Relaxed point defects in PbHfO3 (R-3)

Each is one defect in a periodic cell, named by the atoms that it adds and removes. Nearby atoms may have rearranged, and its site needn't be the most stable one. Unless it was free, the lattice is the bulk crystal's, which may come from another functional.

One O vacancy (Hf14O41Pb14), relaxed in r2SCAN:
69
Lattice="2.7491 7.936 -6.6544 8.2474 1.5872 6.6544 16.4947 3.1744 -6.6544" pbc="T T T"
Hf 19.16 11.069 -10.146
O 18.514 9.548 -8.904
O 15.523 7.803 -8.791
O 12.98 9.539 -8.799
Pb 21.851 9.8 -7.975
Pb 16.543 9.555 -7.749
Pb 5.515 6.319 -5.583
Pb 11.013 6.334 -5.58
Pb 16.502 6.365 -5.557
Pb 24.623 10.974 -5.601
Pb 19.288 11.089 -5.527
O 14.7 3.287 -4.519
O 6.509 4.62 -4.464
O 3.498 6.313 -4.51
O 9.039 6.33 -4.48
O 14.511 6.337 -4.474
O 20.014 6.375 -4.486
O 6.507 8.081 -4.522
O 11.984 8.067 -4.462
O 14.751 9.394 -4.455
O 9.246 3.29 -4.42
O 11.979 4.619 -4.439
O 17.521 4.579 -4.447
O 17.491 8.059 -4.428
O 25.712 9.388 -4.418
O 22.754 11.082 -4.366
O 22.978 8.068 -4.345
O 20.234 9.414 -4.341
Hf 19.309 4.803 -3.448
Hf 8.271 7.932 -3.403
Hf 13.746 7.937 -3.361
Hf 5.508 3.18 -3.344
Hf 10.987 3.17 -3.308
Hf 2.768 4.738 -3.326
Hf 8.244 4.776 -3.307
Hf 13.73 4.761 -3.341
Hf 19.237 7.945 -3.293
Hf 24.75 7.935 -3.281
Hf 16.492 9.524 -3.317
Hf 21.993 9.517 -3.223
O 4.522 4.641 -2.27
O 15.533 4.595 -2.293
O 20.982 4.601 -2.256
O 7.482 6.38 -2.289
O 4.732 1.591 -2.221
O 1.776 3.308 -2.189
O 7.265 3.288 -2.228
O 12.772 3.305 -2.212
O 10.011 4.647 -2.204
O 12.985 6.345 -2.237
O 18.484 6.288 -2.249
O 23.996 6.333 -2.177
O 15.502 8.037 -2.237
O 20.987 8.026 -2.161
O 10.002 8.059 -2.248
O 12.77 9.384 -2.233
O 18.234 9.362 -2.173
Pb 2.762 1.567 -1.101
Pb 8.219 1.594 -1.077
Pb 16.495 6.299 -1.143
Pb 21.996 6.281 -1.091
Pb 10.999 6.371 -1.112
Pb 5.548 3.316 1.033
Pb 10.986 3.169 1.088
O 6.502 1.504 2.191
O 9.024 3.192 2.232
O 14.543 3.153 2.22
O 11.983 4.867 2.199
Hf 8.245 1.593 3.315
